Relaxed point defects in Ca2Ag3 (Cmce)

Each is one defect in a periodic cell, named by the atoms that it adds and removes. Nearby atoms may have rearranged, and its site needn't be the most stable one. Unless it was free, the lattice is the bulk crystal's, which may come from another functional.

One Ca vacancy (Ag36Ca23), relaxed in r2SCAN:
59
Lattice="0 -9.9879 0 8.6583 4.994 0 0 19.9759 17.0163" pbc="T T T"
Ca 0 -3.423 0.823
Ca 5.935 -3.452 0.898
Ca 2.723 1.542 0.898
Ag 1.389 -5.96 2.103
Ag 1.45 -1.036 2.138
Ag 4.366 -1.035 2.149
Ag 7.269 -0.966 2.103
Ag 4.292 3.959 2.149
Ag 7.208 3.958 2.138
Ca 2.931 -3.429 3.445
Ca 5.727 1.565 3.445
Ag 0 -4.64 4.088
Ag 2.942 -0.256 4.371
Ag 5.716 4.738 4.371
Ca 0 -1.436 4.986
Ca 2.655 3.287 4.957
Ca 6.003 8.281 4.957
Ag 4.351 0.968 6.36
Ag 1.422 5.977 6.36
Ag 4.308 5.961 6.36
Ag 7.236 10.971 6.36
Ag 1.482 0.948 6.46
Ag 7.177 5.942 6.46
Ca 5.723 3.394 7.64
Ca 2.935 8.388 7.64
Ca 0 3.39 7.792
Ag 2.862 5.065 8.533
Ag 5.796 10.059 8.533
Ag 0 10.005 8.556
Ca 0 6.608 9.313
Ca 5.767 6.565 9.352
Ca 2.891 11.559 9.352
Ag 1.445 4.004 10.649
Ag 4.332 8.994 10.628
Ag 7.214 8.998 10.649
Ag 4.326 13.988 10.628
Ag 1.445 8.986 10.654
Ag 7.213 13.98 10.654
Ca 2.881 6.577 11.942
Ca 5.778 11.571 11.942
Ca 0 11.572 11.954
Ag 2.889 10.015 12.757
Ag 0 14.956 12.792
Ag 5.769 15.009 12.757
Ca 0 8.399 13.629
Ca 2.897 13.379 13.582
Ca 5.761 18.373 13.582
Ag 1.443 10.96 14.923
Ag 4.307 10.956 14.92
Ag 4.352 15.95 14.92
Ag 1.467 15.975 14.892
Ag 7.215 15.954 14.923
Ag 7.191 20.969 14.892
Ca 0 13.438 16.09
Ca 5.715 13.342 16.252
Ca 2.943 18.336 16.252
Ag 0 19.679 16.909
Ag 2.895 14.92 17.01
Ag 5.763 19.914 17.01
